Relaxed structures from a DFT study of OH adsorbed on bare bixbyite Y2O3(111)

They can include metastable forms and reference structures, such as a clean host or a free molecule. Learned potentials proposed many of the starting structures, and made any amorphous part.

A slab (HO73Y48, net moment 1 μB), relaxed in r2SCAN+rVV10 with the first 40 atoms held:
122
Lattice="14.9658 0 0 -7.4829 12.9608 0 0 0 25" pbc="T T F"
O -0.028 6.558 5
O -1.793 9.699 5
O 1.81 9.658 5.001
O 3.585 6.307 5.317
O -3.818 6.697 5.316
O 0.222 12.912 5.317
O 9.199 3.11 5.449
O 7.665 6.412 5.45
O 10.955 0.029 5.457
O 5.573 3.434 5.451
O 2.027 3.454 5.459
O 9.457 9.473 5.458
Y 7.277 2.026 5.811
Y 9.565 5.29 5.811
Y 5.596 5.64 5.811
Y -0.003 8.639 5.75
Y -1.866 5.791 5.893
Y 3.393 8.45 5.894
Y -1.538 11.675 5.894
Y 11.103 2.109 6.04
Y 3.754 2.286 6.041
Y 1.62 5.535 6.039
Y 7.582 8.562 6.041
Y -3.504 8.785 6.039
Y 1.873 11.597 6.039
Y 0.318 2.337 6.259
Y -5.621 11.512 6.259
Y 5.294 12.068 6.259
O 1.976 0.774 6.368
O 13.301 1.325 6.368
O 7.161 10.857 6.368
O 5.379 0.816 6.641
O 11.563 4.25 6.64
O 5.496 7.889 6.642
O -0.355 4.382 6.806
O 3.86 10.463 6.805
O -3.515 11.072 6.805
O -1.696 7.598 7.076
O 1.743 7.694 7.076
O -0.058 10.624 7.076
O 7.531 2.301 7.966
O 5.665 5.28 7.977
O 9.21 5.409 7.971
O 11.011 1.899 8.209
O 3.626 2.488 8.217
O 7.821 8.572 8.209
O 2.038 12.133 8.34
O 1.992 5.139 8.381
O -4.059 8.652 8.353
O -5.806 11.658 8.435
O 5.521 12.15 8.435
O 0.27 2.098 8.454
Y 2.144 0.886 8.821
Y 5.598 1.326 8.835
Y 11.014 4.158 8.809
Y 5.848 7.446 8.799
Y 7.18 10.668 8.809
Y 13.114 1.377 8.881
Y -0.007 4.321 9.033
Y 7.473 4.326 9.003
Y -3.746 10.799 9.009
Y 3.729 10.804 9.008
Y 9.09 1.186 9.173
Y 3.939 4.484 9.23
Y 1.824 7.272 9.227
Y 9.384 7.296 9.22
Y -2.144 7.761 9.195
Y 0.295 10.93 9.21
O -0.293 6.535 9.611
O 2.01 9.475 9.647
O -1.719 9.938 9.56
O 12.942 3.46 9.737
O 5.465 9.454 9.663
O -3.446 12.948 9.683
O 7.17 0.06 9.847
O 11.336 6.146 9.821
O 3.959 6.752 9.827
O 9.27 3.401 10.023
O 5.754 3.246 10.057
O 7.404 6.363 10.052
O 7.535 11 10.95
O 1.7 1.071 10.956
O 13.139 0.843 11.066
O 0.341 4.265 11.246
O -3.981 10.553 11.227
O 3.729 11.162 11.197
O 9.499 0.843 11.267
O 3.395 4.403 11.399
O 9.583 7.838 11.39
O 0.241 10.667 11.516
O 1.65 7.37 11.723
O -1.998 7.858 11.668
Y -0.317 6.319 11.79
Y -1.87 10.084 11.75
Y 2.197 9.686 11.882
Y 5.618 9.948 11.891
Y -1.664 3.092 12.039
Y 11.207 6.36 11.991
Y 3.831 6.552 11.997
Y -3.921 12.831 11.995
Y 1.878 2.883 12.147
Y 9.028 9.942 12.126
Y 0.069 12.928 12.114
Y 0.077 0.061 12.21
Y 9.334 3.029 12.189
Y 5.428 3.338 12.223
Y 7.676 6.618 12.215
Y 11.296 0.168 12.291
O 7.321 2.194 12.587
O -2.04 5.179 12.59
O 9.372 5.226 12.578
O 5.759 5.536 12.58
O 4.033 8.638 12.562
O -1.926 12.127 12.577
O 3.82 1.958 12.719
O 7.259 8.709 12.703
O 11.324 2.337 12.766
O 0.034 2.085 13.034
O -5.684 11.928 13.021
O 5.689 11.963 13.063
O 1.992 11.953 13.376
H 1.953 11.843 14.33

A slab (HO73Y48, net moment 1 μB), relaxed in r2SCAN+rVV10 with the first 40 atoms held:
122
Lattice="14.9658 0 0 -7.4829 12.9608 0 0 0 25" pbc="T T F"
O -0.028 6.558 5
O -1.793 9.699 5
O 1.81 9.658 5.001
O 3.585 6.307 5.317
O -3.818 6.697 5.316
O 0.222 12.912 5.317
O 9.199 3.11 5.449
O 7.665 6.412 5.45
O 10.955 0.029 5.457
O 5.573 3.434 5.451
O 2.027 3.454 5.459
O 9.457 9.473 5.458
Y 7.277 2.026 5.811
Y 9.565 5.29 5.811
Y 5.596 5.64 5.811
Y -0.003 8.639 5.75
Y -1.866 5.791 5.893
Y 3.393 8.45 5.894
Y -1.538 11.675 5.894
Y 11.103 2.109 6.04
Y 3.754 2.286 6.041
Y 1.62 5.535 6.039
Y 7.582 8.562 6.041
Y -3.504 8.785 6.039
Y 1.873 11.597 6.039
Y 0.318 2.337 6.259
Y -5.621 11.512 6.259
Y 5.294 12.068 6.259
O 1.976 0.774 6.368
O 13.301 1.325 6.368
O 7.161 10.857 6.368
O 5.379 0.816 6.641
O 11.563 4.25 6.64
O 5.496 7.889 6.642
O -0.355 4.382 6.806
O 3.86 10.463 6.805
O -3.515 11.072 6.805
O -1.696 7.598 7.076
O 1.743 7.694 7.076
O -0.058 10.624 7.076
O 7.561 2.26 7.974
O 5.674 5.267 7.969
O 9.209 5.397 7.974
O 10.996 1.91 8.221
O 3.63 2.486 8.209
O 7.802 8.571 8.211
O 0.287 2.108 8.436
O 2.018 5.122 8.353
O -4.057 8.658 8.354
O -5.805 11.661 8.438
O 2.028 12.121 8.37
O 5.517 12.15 8.453
Y 2.137 0.88 8.823
Y 5.583 1.33 8.806
Y 13.129 1.416 8.835
Y 11.016 4.196 8.842
Y 5.846 7.449 8.8
Y 7.204 10.661 8.882
Y 0.005 4.315 9.011
Y 7.48 4.295 8.986
Y -3.729 10.804 9.006
Y 3.734 10.799 9.011
Y 9.116 1.169 9.229
Y 3.953 4.47 9.221
Y 1.832 7.223 9.193
Y 9.367 7.297 9.199
Y -2.138 7.76 9.213
Y 0.272 10.905 9.227
O -0.267 6.507 9.563
O 1.971 9.441 9.615
O -1.715 9.958 9.641
O 4.042 0.002 9.664
O -2.012 3.521 9.684
O 5.452 9.464 9.685
O 7.146 0.051 9.831
O 3.971 6.736 9.822
O 11.28 6.218 9.899
O 7.378 6.3 10.037
O 5.757 3.228 10.051
O 9.277 3.363 10.055
O 13.218 0.947 10.963
O 1.683 1.047 10.953
O 7.59 10.877 11.043
O 0.337 4.247 11.234
O -4.011 10.589 11.182
O 3.647 11.12 11.241
O 9.354 7.855 11.35
O 9.48 0.737 11.397
O 3.396 4.383 11.389
O -1.875 7.835 11.516
O 1.685 7.307 11.683
O 0.3 10.703 11.723
Y -0.313 6.301 11.752
Y 2.182 9.524 11.789
Y -1.984 10.027 11.888
Y 5.606 10.037 11.946
Y 7.383 0.038 12.001
Y -1.645 3.134 12.002
Y 3.856 6.517 11.989
Y -3.97 12.852 11.97
Y 11.575 0.194 12.149
Y 1.844 2.85 12.143
Y -3.733 6.583 12.145
Y 9.386 2.999 12.218
Y 5.398 3.322 12.219
Y 7.697 6.456 12.185
Y -5.718 9.922 12.332
Y -7.465 12.95 12.278
O 7.309 2.219 12.577
O -2.07 5.242 12.577
O 9.432 5.219 12.588
O 5.755 5.494 12.614
O 4.062 8.602 12.576
O -1.992 12.128 12.569
O 3.803 1.955 12.725
O 11.382 2.322 12.738
O 7.315 8.594 12.771
O 0.005 2.079 13.028
O 5.682 11.93 13.032
O -5.653 11.961 13.07
O -3.815 8.754 13.367
H -3.7 8.798 14.321
